Relaxed crystal structures

Tl3OBr (Pnma), no spin, relaxed in r2SCAN+rVV10:
{"group": "Pnma", "cell": {"a": 8.116, "b": 11.042, "c": 6.304}, "sites": [["O", "4b", 0, 0, 0.5], ["Br", "4c", 0.1618, 0.25, 0.9322], ["Tl", "4c", 0.5485, 0.25, 0.0639], ["Tl", "8d", 0.3673, 0.037, 0.6904]]}

Tl5O2Br (P21/m), no spin, relaxed in r2SCAN+rVV10:
{"group": "P2_1/m", "cell": {"a": 10.255, "b": 6.246, "c": 7.224, "beta": 118.93}, "sites": [["Tl", "2e", 0.2715, 0.25, 0.2846], ["Tl", "2e", 0.9272, 0.25, 0.2934], ["Br", "2e", 0.5843, 0.25, 0.2503], ["Tl", "2e", 0.9347, 0.25, 0.8004], ["Tl", "2e", 0.2696, 0.25, 0.806], ["Tl", "2e", 0.6096, 0.25, 0.8073], ["O", "4f", 0.1704, 0.0014, -0.012]]}

Tl3OBr (Pnma), relaxed in r2SCAN:
{"group": "Pnma", "cell": {"a": 10.529, "b": 3.647, "c": 14.701}, "sites": [["Br", "4c", 0.4858, 0.25, 0.6747], ["O", "4c", 0.1772, 0.25, 0.3906], ["Tl", "4c", 0.196, 0.25, -0.0206], ["Tl", "4c", 0.2622, 0.25, 0.2448], ["Tl", "4c", -0.0135, 0.25, 0.6094]]}

Tl4OBr2 (P21/m), relaxed in r2SCAN:
{"group": "P2_1/m", "cell": {"a": 7.008, "b": 6.239, "c": 9.536, "beta": 82.5}, "sites": [["O", "2a", 0, 0, 0], ["Tl", "2e", -0.0154, 0.25, 0.2111], ["Tl", "2e", 0.2981, 0.25, 0.9011], ["Tl", "2e", 0.803, 0.25, 0.8887], ["Tl", "2e", 0.6852, 0.25, 0.5318], ["Br", "2e", 0.5163, 0.25, 0.2208], ["Br", "2e", 0.171, 0.25, 0.5899]]}

Tl3OBr (Pmma), relaxed in r2SCAN+rVV10:
{"group": "Pmma", "cell": {"a": 6.247, "b": 6.863, "c": 6.19}, "sites": [["O", "2a", 0, 0, 0], ["Tl", "2e", 0.25, 0, 0.2903], ["Tl", "4k", 0.25, 0.2506, 0.8007], ["Br", "2f", 0.25, 0.5, 0.2406]]}

Tl17O7Br3 (P63/mmc), relaxed in r2SCAN+rVV10:
{"group": "P6_3/mmc", "cell": {"a": 7.056, "c": 30.854}, "sites": [["O", "6g", 0.5, 0, 0], ["O", "4f", "1/3", "2/3", 0.9032], ["O", "4f", "1/3", "2/3", 0.802], ["Tl", "4f", "1/3", "2/3", 0.0467], ["Tl", "12k", 0.8345, 0.669, 0.049], ["Tl", "12k", 0.5042, 0.0084, 0.148], ["Tl", "6h", 0.8305, 0.661, 0.25], ["Br", "4e", 0, 0, 0.1527], ["Br", "2c", "1/3", "2/3", 0.25]]}

Pb3O2Br2 (Pnma), relaxed in r2SCAN+rVV10:
{"group": "Pnma", "cell": {"a": 12.228, "b": 5.876, "c": 9.787}, "sites": [["Pb", "4c", 0.4224, 0.25, 0.0802], ["Pb", "4c", 0.7141, 0.25, 0.1301], ["Pb", "4c", 0.4417, 0.25, 0.7119], ["O", "8d", 0.5791, -0.0042, 0.1095], ["Br", "4c", 0.131, 0.25, 0.0758], ["Br", "4c", 0.6887, 0.25, 0.8034]]}
